Relaxed structures: amorphous Ge34As10Se28Te28

A learned potential made each cell by melting and quenching, and DFT then relaxed it at 0 K.

A cell of the glass, with its volume free (10 As, 34 Ge, 28 Se and 28 Te atoms), relaxed in r2SCAN+rVV10:
100
Lattice="14.3408 0 0 0 14.3408 0 0 0 14.3408" pbc="T T T"
Te 9.952 1.501 0.168
Te 9.122 6.465 0.234
Se 13.028 7.015 0.177
Se 0.808 10.598 0.26
As 12.487 12.678 0.362
Ge 6.298 13.961 0.47
Te 0.849 4.193 0.651
Ge 9.706 10.335 1.414
Se 7.792 3.205 1.648
Te 3.804 2.026 1.838
As 1.644 6.437 1.778
Te 13.541 1.365 2.112
Se 5.209 5.898 2.082
Te 10.577 12.84 2.199
Se 2.318 13.003 2.159
Te 4.158 9.327 2.429
Ge 1.953 10.657 2.442
Se 11.414 8.785 2.483
Ge 5.688 3.657 2.619
Se 11.306 4.233 2.615
Ge 10.89 1.776 3.194
Ge 8.986 4.815 3.196
Te 7.267 11.706 3.16
As 3.205 5.492 3.449
As 14.105 6.573 3.42
Ge 0.37 13.683 3.393
Ge 7.787 0.022 3.715
Te 7.747 7.605 3.692
Te 13.111 11.671 3.865
Ge 3.242 7.813 4.348
Ge 10.183 8.317 4.422
Ge 13.964 2.282 4.593
Se 5.397 0.744 4.73
As 1.071 10.57 4.699
Ge 6.003 3.111 5.017
As 0.89 8.171 5.071
Se 1.251 0.623 5.229
Te 0.542 4.71 5.195
Se 11.926 1.823 5.591
Te 8.47 3.518 5.61
Se 11.172 6.63 5.732
Ge 6.778 8.742 5.808
Ge 7.301 11.278 5.795
Te 10.247 10.402 5.95
Te 8.835 13.596 6.18
Se 4.522 8.105 6.37
Te 4.354 4.325 6.613
Te 4.835 11.841 6.692
Ge 12.119 8.506 7.044
Ge 5.477 14.277 7.048
As 7.606 0.962 7.795
Ge 1.594 7.162 7.838
Te 13.33 11.567 8.098
Se 3.538 0.589 8.235
Te 10.963 3.751 8.237
Te 0.553 2.729 8.294
Te 7.77 8.232 8.266
Se 13.593 6.79 8.641
Se 1.809 9.586 8.608
Ge 4.054 2.859 8.755
Te 11.846 13.842 8.755
Ge 10.393 8.617 8.94
Ge 7.692 11.53 9.123
As 0.98 12.92 9.127
As 7.213 5.83 9.233
Ge 13.205 4.512 9.295
Se 2.821 5.965 9.719
Se 6.184 2.781 9.82
As 13.897 0.515 9.909
Ge 9.503 5.142 9.918
Te 8.186 14.064 10.212
Ge 2.232 3.493 10.353
Te 9.954 10.772 10.374
Se 5.728 10.89 10.516
Se 10.656 7.015 10.786
Ge 1.416 9.595 10.937
Ge 5.804 0.7 11.025
Ge 3.804 13.329 11.35
Se 6.713 6.76 11.398
Se 13.683 8.524 11.401
Te 0.848 12.09 11.638
Se 13.22 4.127 11.701
Te 9.214 3.458 11.844
Ge 2.388 6.375 12.048
Se 3.139 8.633 12.316
Te 2.232 1.034 12.463
Ge 8.566 8.265 12.472
Ge 6.336 11.081 12.797
Te 11.794 0.202 12.912
Se 4.17 4.88 12.894
Ge 0.117 5.738 12.997
Se 6.248 1.686 13.252
Ge 7.303 4.891 13.272
Te 8.281 12.746 13.274
Ge 3.949 2.56 13.631
Ge 13.455 9.194 13.708
Se 11.493 10.651 13.68
Se 4.502 12.453 13.705
Se 6.567 9.084 13.99
Ge 10.913 4.267 14.136

A cell of the glass, with its volume free (10 As, 34 Ge, 28 Se and 28 Te atoms), relaxed in r2SCAN+rVV10:
100
Lattice="14.6008 0 0 0 14.6008 0 0 0 14.6008" pbc="T T T"
Te 0.677 3.468 0.141
Te 11.19 3.513 0.124
Ge 9.593 5.516 0.197
Te 10.03 13.33 0.239
Se 6.093 14.284 0.278
Ge 13.258 5.234 0.735
Te 13.029 10.466 0.717
Ge 4.103 13.001 0.671
Se 7.409 4.857 0.776
Se 7.673 10.507 0.777
Ge 3.391 3.669 1.295
Se 2.661 0.194 1.396
Se 3.481 6.177 1.352
Ge 5.471 9.749 1.36
Te 10.532 7.426 1.643
Te 8.734 1.477 2.231
Se 13.027 1.076 2.354
Ge 0.295 2.577 2.586
Te 4.086 11.431 2.761
Te 14.578 6.877 2.892
As 8.031 3.99 2.959
Te 6.564 8.097 3.053
Ge 4.664 6.362 3.36
As 3.134 14.376 3.712
As 5.441 0.789 3.844
Te 5.51 3.889 3.76
Se 10.316 11.351 3.772
Ge 13.887 4.53 3.868
Te 7.692 14.063 3.875
Ge 2.232 2.164 4.292
Te 14.252 12.212 4.27
Te 11.38 3.875 4.423
Ge 13.556 0.122 4.459
As 8.912 9.879 4.959
Ge 1.222 6.996 5.239
Te 12.061 7.909 5.199
Se 8.312 6.11 5.415
Ge 11.897 12.197 5.37
As 3.661 6.801 5.629
As 4.045 9.239 5.644
Se 11.509 14.514 5.657
Se 0.42 1.398 5.789
Ge 10.693 5.859 5.939
Se 0.362 4.897 6.003
Se 7.387 11.321 6.199
Ge 5.498 1.217 6.279
Se 0.377 8.752 6.656
Ge 10.537 9.299 6.738
Se 3.691 2.702 6.751
Te 7.719 2.463 6.898
Ge 6.155 9.398 6.905
Ge 7.585 7.397 7.296
Ge 2.46 9.458 7.51
Se 11.687 11.214 7.51
Se 12.204 2.629 7.972
Te 4.985 13.883 7.974
As 10.394 5.776 8.419
Se 1.985 11.52 8.541
As 9.512 8.074 8.64
Ge 3.007 1.354 8.722
Te 6.118 5.856 8.804
Te 1.531 4.301 8.94
Se 9.656 14.084 8.865
Ge 7.889 1.144 9.132
Se 5.843 10.002 9.205
Ge 13.513 4.09 9.304
As 12.571 6.4 9.402
Se 2.636 7.896 9.42
Se 14.34 14.038 9.572
Ge 11.559 1.366 9.988
Ge 5.014 7.906 9.964
Se 4.838 2.596 10.104
Ge 5.884 0.231 10.464
Te 9.174 3.012 10.576
Ge 2.472 10.343 10.657
Se 11.414 11.568 10.999
Ge 9.758 13.295 11.155
Ge 13.557 12.574 11.26
Ge 0.204 0.872 11.536
Te 2.102 4.886 11.555
Ge 11.804 5.517 11.643
Te 7.528 12.073 11.642
Se 0.086 10.468 11.674
Te 13.158 3.108 11.765
Ge 3.491 2.743 12.096
Se 2.485 0.589 12.306
Te 9.273 6.399 12.255
Te 10.052 9.035 12.394
Te 5.577 7.607 12.464
Te 8.117 1.695 12.83
As 10.404 0.383 12.88
Te 3.963 11.739 12.93
Se 13.264 6.79 13.232
Se 13.719 13.972 13.152
Se 4.897 3.313 13.849
Ge 4.128 9.269 13.89
Te 1.713 8.42 14.027
Ge 0.823 10.963 14.078
Ge 7.61 12.577 14.225
Ge 11.818 8.507 14.255

A cell of the glass, with its volume free (10 As, 34 Ge, 28 Se and 28 Te atoms), relaxed in r2SCAN+rVV10:
100
Lattice="14.5196 0 0 0 14.5196 0 0 0 14.5196" pbc="T T T"
Te 0.917 2.199 0.067
Ge 12.368 3.882 0.151
Te 7.444 7.063 0.433
Ge 1.705 12.053 0.534
Ge 4.892 6.562 0.6
Se 10.646 12.999 0.648
Se 7.105 0.092 1.009
Se 14.2 13.068 1.23
Ge 7.302 9.522 1.304
Se 1.513 9.86 1.424
Te 3.78 13.328 1.528
Ge 2.686 1.17 1.674
Ge 8.878 1.554 1.652
Se 4.276 2.95 1.867
Se 5.312 10.205 2.399
Se 12.273 3.218 2.692
Te 7.912 3.804 2.657
Te 9.386 10.251 2.684
Se 4.349 6.478 2.952
Se 9.77 0.818 3.715
Te 0.987 6.056 3.655
Se 1.771 1.33 3.899
Te 13.283 10.215 3.857
Ge 5.007 8.512 4.044
Ge 13.233 4.866 4.122
Se 5.976 0.456 4.195
Se 11.84 6.798 4.328
Ge 10.171 3.214 4.357
Ge 13.93 7.896 4.707
Ge 6.71 2.64 4.81
Te 13.282 14.016 4.79
Ge 0.573 11.867 4.944
Ge 3.876 1.194 5.05
Se 8.041 6.052 5.099
As 8.592 10.255 5.165
Te 3.024 9.726 5.3
Se 6.465 11.486 5.307
Ge 7.163 8.252 5.367
Se 4.534 3.465 5.492
Se 11.215 12.583 5.474
Te 13.371 3.643 6.386
Ge 9.813 14.391 6.609
Se 3.339 14.055 6.653
Te 8.257 2.697 6.921
Ge 1.008 5.162 6.871
Se 11.265 9.295 6.892
Te 4.095 6.472 7.319
Te 14.503 7.734 7.348
Ge 14.467 14.171 7.307
Se 14.34 11.599 7.39
As 7.86 5.392 7.472
Ge 6.622 12.218 7.546
Ge 2.558 8.611 7.642
Ge 11.811 11.568 7.81
As 5.38 14.318 7.898
Te 12.017 0.763 8.033
Te 10.437 5.838 8.034
Te 7.116 8.319 8.005
Ge 9.749 8.389 8.455
Te 8.964 12.634 8.502
Te 4.296 2.596 8.785
Ge 3.326 4.939 9.284
Se 2.377 12.172 9.314
Te 0.818 4.684 9.622
Te 5.837 10.859 9.769
Ge 3.122 9.889 9.92
Ge 4.474 13.149 9.912
Se 9.303 2.76 10.078
Se 1.301 0.859 10.506
Ge 11.307 1.554 10.486
As 12.304 9.834 10.453
Ge 10.112 5.086 10.783
Se 7.785 5.999 10.762
Te 13.276 7.448 10.844
Te 9.788 9.31 10.902
Ge 3.42 1.812 11.149
Ge 6.615 3.886 11.144
Se 4.439 5.436 11.377
As 10.918 13.857 11.491
As 0.341 13.579 11.789
Te 12.93 2.962 11.86
Te 8.398 14.28 11.912
Se 4.713 14.474 11.929
As 0.83 10.098 11.953
As 2.952 3.884 12.587
As 13.034 10.902 12.578
As 2.146 12.085 12.634
Ge 12.725 7.301 13.392
Te 4.171 8.455 13.412
Ge 11.569 0.155 13.715
Se 6.903 3.681 13.673
Te 7.282 10.948 13.651
Ge 14.058 0.085 13.924
Ge 1.64 8.722 13.852
Se 10.375 2.231 14.208
Te 0.548 6.376 14.187
Ge 8.458 13.162 14.233
Ge 4.702 4.105 14.345
Se 12.235 9.457 14.269
Te 10.744 5.971 14.353

A cell of the glass, with its volume free (10 As, 34 Ge, 28 Se and 28 Te atoms), relaxed in r2SCAN+rVV10:
100
Lattice="14.3864 0 0 0 14.3864 0 0 0 14.3864" pbc="T T T"
Ge 2.119 8.519 0.106
Te 7.153 10.975 0.078
Ge 10.508 9.371 0.217
Se 13.894 13.608 0.458
Te 4.108 13.825 0.605
Ge 7.106 4.135 0.688
Ge 9.951 13.306 0.709
Te 7.846 0.682 0.902
Se 11.625 2.439 0.993
Ge 13.857 3.162 1.373
Ge 3.552 5.094 1.409
Ge 11.959 0.123 1.501
Te 13.889 5.762 1.634
As 9.242 11.08 1.593
Se 3.799 2.73 1.726
Te 5.925 6.208 1.716
Te 10.184 7.261 1.768
Ge 3.036 11.917 1.918
Se 1.982 8.266 2.412
Ge 6.142 13.324 2.36
Te 12.942 10.858 2.546
As 7.865 2.749 2.579
Ge 1.823 5.882 3.043
Se 4.638 10.602 3.172
Se 0.471 2.303 3.34
Ge 5.497 2.582 3.431
Se 1.728 13.014 3.585
Ge 10.848 8.048 4.14
Te 11.863 14.069 4.058
Se 5.269 0.412 4.279
Ge 0.169 11.395 4.437
Te 11.266 3.931 4.622
Se 10.492 10.339 4.711
Ge 12.953 1.926 4.774
Ge 13.79 5.161 4.776
Se 13.105 7.61 4.893
As 7.426 8.019 4.906
Te 3.881 6.516 5.219
As 3.636 11.153 5.321
Ge 4.71 4.025 5.407
As 9.392 6.662 5.546
Te 1.599 9.491 5.481
Te 7.478 12.392 5.606
Ge 8.486 9.974 5.944
Se 8.538 1.451 6.297
Se 13.768 12.688 6.395
Te 2.887 2.415 6.472
As 9.603 13.744 6.667
As 5.879 7.45 6.771
Se 4.982 9.809 6.869
Ge 13.897 1.902 7.099
Te 6.682 4.443 7.119
Ge 10.17 3.152 7.198
Te 12.7 8.829 7.375
Te 13.817 4.774 7.522
Ge 10.279 7.737 7.633
Ge 5.681 1.212 8.131
Se 11.743 1.489 8.182
Ge 1.802 4.018 8.275
Se 8.74 9.423 8.3
Ge 6.579 11.682 8.262
Ge 0.256 11.968 8.528
Se 4.651 13.308 8.583
Se 2.047 10.39 8.659
Se 3.182 5.869 8.9
Te 9.09 13.108 9.234
Ge 5.154 4.587 9.285
Te 10.348 5.771 9.327
Te 0.856 14.378 9.331
Te 12.312 10.896 9.538
Ge 7.382 0.632 9.914
Se 4.657 2.454 10.117
Se 1.094 2.998 10.314
Ge 12.897 3.183 10.295
Te 0.601 7.816 10.732
Se 8.874 2.353 10.76
Te 6.591 6.033 10.87
As 3.894 8.555 10.883
Te 6.011 10.127 10.851
Ge 4.563 12.509 11.012
As 1.976 10.111 11.064
Ge 12.758 9.062 11.34
Ge 11.154 7.202 11.384
Se 12.389 1.268 11.797
Te 1.819 13.849 11.871
Se 6.413 13.959 11.94
Ge 7.52 3.848 12.007
Ge 8.118 11.966 12.092
Te 12.679 5.388 12.586
Te 9.137 8.464 12.568
Se 10.163 13.125 12.774
Ge 14.268 0.766 13.065
Te 2.889 5.386 13.069
As 4.116 7.717 13.232
Se 5.775 3.01 13.41
Ge 0.478 6.83 13.382
Se 8.988 4.652 13.715
Se 0.947 2.743 13.949
Te 13.03 9.728 13.877
Se 2.118 10.874 14.324

A cell of the glass, with its volume free (10 As, 34 Ge, 28 Se and 28 Te atoms), relaxed in r2SCAN+rVV10:
100
Lattice="14.4944 0 0 0 14.4944 0 0 0 14.4944" pbc="T T T"
Te 9.574 3.875 0.044
Se 8.708 0.269 0.09
Te 4.47 1.604 0.111
Ge 11.528 1.734 0.384
Te 13.915 3.137 0.408
Ge 13.143 5.645 0.382
Ge 10.018 12.749 0.412
Te 3.575 8.71 0.516
Ge 3.915 4.002 0.927
Te 6.04 5.439 1.138
Se 0.307 6.956 1.418
Se 3.187 12.21 1.421
Te 12.374 13.535 1.356
Te 12.198 9.531 1.827
Se 8.682 11.509 1.963
Te 11.11 5.778 2.073
As 0.905 12.33 2.162
Te 6.824 8.698 2.911
Te 2.435 3.77 3.004
Te 0.887 0.304 3.071
Te 5.368 14.487 3.081
Te 12.173 3.438 3.237
Ge 13.338 7.581 3.331
Ge 10.355 10.432 3.362
As 7.03 1.952 3.65
Ge 6.065 5.252 3.751
Se 8.484 5.169 3.907
Ge 3.054 1.31 4.267
Se 1.065 8.734 4.319
Ge 0.663 11.122 4.327
Te 5.035 7.443 4.642
Ge 8.728 8.978 4.681
Se 11.085 12.32 4.665
Se 4.716 11.011 4.872
As 8.431 0.537 5.133
As 5.465 3.28 5.101
Se 0.59 5.34 5.319
Ge 5.183 13.284 5.437
Ge 11.056 3.713 5.563
Ge 9.023 6.659 5.69
Ge 13.055 11.386 5.665
Ge 2.574 11.507 5.823
Ge 3.036 5.049 5.946
Se 8.131 10.66 6.246
Se 11.228 5.968 6.343
As 12.45 9.143 6.324
Ge 9.121 2.492 6.509
Se 3.096 13.741 6.501
Se 12.759 2.371 6.681
Ge 0.291 8.094 6.713
Se 6.919 14.185 6.819
Ge 7.102 3.827 6.912
Te 2.138 2.581 6.984
Ge 14.43 4.013 7.169
Se 13.563 12.942 7.378
Se 7.54 6.098 7.484
As 6.682 9.564 7.831
Te 2.073 9.944 7.855
Te 3.646 6.184 8.364
Ge 11.765 9.788 8.586
Se 5.448 11.446 8.686
Te 10.309 1.951 8.752
Te 10.164 11.84 8.931
Ge 0.429 11.739 9.061
Te 6.008 3.133 9.166
Te 13.842 5.204 9.412
Ge 2.209 1.839 9.55
Te 10.182 7.928 9.534
Ge 8.464 9.901 9.554
Se 0.05 0.869 9.718
Se 3.636 0.075 10.095
As 8.094 1.774 10.148
Ge 1.859 5.552 10.096
Se 13.527 10.008 10.143
Te 7.682 13.745 10.639
Ge 4.819 9.994 10.656
Ge 1.606 13.391 10.985
Se 2.577 3.507 11.214
Se 8.49 5.159 11.154
Se 1.674 7.459 11.549
Se 7.225 10.271 11.626
As 12.235 13.114 11.646
Ge 14.16 2.205 11.963
Te 11.573 1.119 12.121
Se 3.89 11.931 12.114
Se 5.608 6.56 12.155
Ge 8.12 3.101 12.396
As 5.893 1.822 12.454
Te 12.322 6.629 12.588
Te 10.48 11.488 12.693
Ge 9.806 5.984 12.977
Ge 3.476 6.978 13.066
As 6.855 14.092 13.087
Ge 6.624 8.484 13.445
Te 1.055 0.34 13.532
Te 0.188 10.569 13.569
Ge 13.703 13.005 13.609
Se 2.398 5.045 13.925
Ge 2.731 10.908 13.941
Se 8.913 7.817 14.136

A cell of the glass, with its volume free (10 As, 34 Ge, 28 Se and 28 Te atoms), relaxed in r2SCAN+rVV10:
100
Lattice="14.5433 0 0 0 14.5433 0 0 0 14.5433" pbc="T T T"
Se 12.36 7.775 0.102
Se 12.87 4.066 0.181
Ge 0.088 13.96 0.419
As 9.122 3.556 0.596
Ge 13.163 11.83 0.607
As 9.739 12.111 0.594
Te 4.086 8.587 0.665
Ge 10.959 1.004 0.759
Ge 1.951 10.383 0.757
Te 1.725 2.131 0.946
Se 2.37 12.785 1.027
As 1.508 6.337 1.177
Ge 0.262 4.212 1.463
Ge 10.673 6.696 1.607
Te 6.141 12.232 1.746
Ge 13.933 7.515 1.775
Se 4.667 4.122 2.439
Te 11.549 13.074 2.356
Te 14.473 10.017 2.5
Te 7.59 1.067 2.669
Te 9.767 8.993 2.874
Te 8.704 4.812 2.952
As 7.275 8.251 3.087
Ge 3.012 2.568 3.208
Ge 6.628 3.308 3.552
Ge 6.225 10.426 3.612
Te 12.432 2.11 3.677
Se 4.089 0.557 3.826
Ge 14.158 4.05 3.78
Te 12.767 6.334 3.927
Se 0.507 13.442 3.929
Te 3.636 10.112 4.095
Se 8.819 12.682 4.596
As 1.727 3.665 5.065
Se 1.5 7.049 5.101
Ge 13.717 0.429 5.156
Ge 7.611 0.283 5.264
Ge 2.458 14.074 5.253
Ge 7.167 7.758 5.514
As 6.884 11.682 5.597
Se 5.889 3.251 5.822
Se 8.84 6.084 5.916
Se 5.125 6.558 5.892
Ge 3.444 8.213 5.888
Te 13.875 10.173 6.327
Te 9.553 2.237 6.417
Te 11.912 13.629 6.4
Te 1.164 1.571 6.575
Se 7.34 9.72 6.938
Ge 3.25 12.333 6.983
Ge 7.739 4.163 7.085
Ge 0.506 6.381 7.249
Te 13.005 4.768 7.345
Se 4.75 14.268 7.566
Se 11.041 8.38 7.779
Ge 13.517 12.19 7.896
Ge 0.416 8.644 8.099
Te 2.969 9.088 8.321
Se 8.63 13.269 8.359
Te 1.192 13.294 8.632
Ge 9.427 0.957 8.729
Te 1.901 5.176 9.065
Ge 6.367 13.443 9.111
As 14.364 3.446 9.202
Se 7.351 7.388 9.237
Te 11.896 1.165 9.49
Ge 9.695 7.329 9.465
Ge 7.481 4.903 9.645
Se 9.978 4.977 9.658
Ge 11.973 9.431 9.706
Se 12.033 11.8 9.739
Te 4.147 1.955 9.845
Te 5.644 11.181 10.165
Se 14.142 8.638 10.306
Se 8.228 1.988 10.54
Ge 6.234 0.675 10.756
Te 4.748 4.369 11.101
Se 13.283 4.216 11.272
Te 4.68 7.986 11.316
Se 10.469 8.611 11.338
Ge 11.186 2.711 11.598
Te 0.638 13.873 12.326
Ge 7.572 5.359 12.434
Ge 5.08 12.18 12.493
Ge 2.637 8.201 12.95
Se 1.213 10.149 13.029
As 6.266 14.328 13.055
Se 12.333 0.834 13.15
Ge 14.154 2.599 13.157
Ge 2.974 13.321 13.222
As 1.314 6.14 13.251
As 6.028 7.224 13.446
Te 3.563 4.799 13.634
Se 11.435 11.154 13.658
Se 4.21 0.768 13.806
Te 6.845 3.238 13.836
Se 9.656 5.57 13.845
Te 7.808 9.141 13.795
Se 9.269 14.179 14.061
Ge 5.736 10.587 14.323
